Relaxed crystal structures

RbTe2O6 (Fd-3m), relaxed in r2SCAN+rVV10:
{"group": "Fd-3m", "origin": 2, "cell": {"a": 10.372}, "sites": [["Rb", "8a", 0.125, 0.125, 0.125], ["Te", "16d", 0.5, 0.5, 0.5], ["O", "48f", 0.4312, 0.125, 0.125]]}

RbFe2F6 (Fd-3m), relaxed in r2SCAN+rVV10:
{"group": "Fd-3m", "origin": 2, "cell": {"a": 10.331}, "sites": [["Rb", "8a", 0.125, 0.125, 0.125], ["Fe", "16d", 0.5, 0.5, 0.5], ["F", "48f", 0.4273, 0.125, 0.125]]}

ArFe2F6 (Fd-3m), relaxed in r2SCAN+rVV10:
{"group": "Fd-3m", "origin": 2, "cell": {"a": 10.31}, "sites": [["Ar", "8a", 0.125, 0.125, 0.125], ["Fe", "16d", 0.5, 0.5, 0.5], ["F", "48f", 0.4392, 0.125, 0.125]]}

ArNi2F6 (Fd-3m), relaxed in r2SCAN+rVV10:
{"group": "Fd-3m", "origin": 2, "cell": {"a": 9.829}, "sites": [["Ar", "8a", 0.125, 0.125, 0.125], ["Ni", "16d", 0.5, 0.5, 0.5], ["F", "48f", 0.4344, 0.125, 0.125]]}

KNi6N2 (Fd-3m), relaxed in r2SCAN+rVV10:
{"group": "Fd-3m", "origin": 2, "cell": {"a": 9.788}, "sites": [["K", "8a", 0.125, 0.125, 0.125], ["N", "16d", 0.5, 0.5, 0.5], ["Ni", "48f", 0.4366, 0.125, 0.125]]}

BaNi6C2 (Fd-3m), relaxed in r2SCAN+rVV10:
{"group": "Fd-3m", "origin": 2, "cell": {"a": 9.852}, "sites": [["Ba", "8a", 0.125, 0.125, 0.125], ["C", "16d", 0.5, 0.5, 0.5], ["Ni", "48f", 0.4342, 0.125, 0.125]]}

SrNi6C2 (Fd-3m), relaxed in r2SCAN+rVV10:
{"group": "Fd-3m", "origin": 2, "cell": {"a": 9.746}, "sites": [["Sr", "8a", 0.125, 0.125, 0.125], ["C", "16d", 0.5, 0.5, 0.5], ["Ni", "48f", 0.4305, 0.125, 0.125]]}

ArOs2O6 (Fd-3m), relaxed in r2SCAN+rVV10:
{"group": "Fd-3m", "origin": 2, "cell": {"a": 10.068}, "sites": [["Ar", "8a", 0.125, 0.125, 0.125], ["Os", "16d", 0.5, 0.5, 0.5], ["O", "48f", 0.4384, 0.125, 0.125]]}
